Relaxed crystal structures

Ga4SnSb2Se (I-42m), relaxed in HSE06:
{"group": "I-42m", "cell": {"a": 6.066, "c": 12.16}, "sites": [["Ga", "8i", 0.2478, 0.2478, 0.3775], ["Sn", "2a", 0, 0, 0], ["Sb", "4d", 0, 0.5, 0.25], ["Se", "2b", 0, 0, 0.5]]}

Ga4SnSb2Se (I-4), relaxed in HSE06:
{"group": "I-4", "cell": {"a": 6.112, "c": 12.021}, "sites": [["Sb", "2a", 0, 0, 0], ["Sb", "2c", 0, 0.5, 0.25], ["Sn", "2b", 0, 0, 0.5], ["Se", "2d", 0, 0.5, 0.75], ["Ga", "8g", 0.2412, 0.2526, 0.6231]]}

AgMgGaTe3 (Cm), relaxed in HSE06:
{"group": "Cm", "cell": {"a": 14.875, "b": 4.438, "c": 6.451, "beta": 115.81}, "sites": [["Ag", "2a", 0, 0, 0], ["Mg", "2a", 0.3285, 0, 0.3284], ["Ga", "2a", 0.6603, 0, 0.642], ["Te", "2a", 0.1632, 0, 0.8885], ["Te", "2a", 0.4998, 0, 0.2598], ["Te", "2a", 0.8238, 0, 0.5826]]}

AgMgGaTe3 (C2221), relaxed in HSE06:
{"group": "C222_1", "cell": {"a": 18.538, "b": 6.48, "c": 6.351}, "sites": [["Mg", "4a", 0.7535, 0, 0], ["Ga", "4a", 0.0791, 0, 0], ["Ag", "4a", 0.4151, 0, 0], ["Te", "4b", 0, 0.7642, 0.25], ["Te", "8c", 0.837, 0.2402, 0.2707]]}
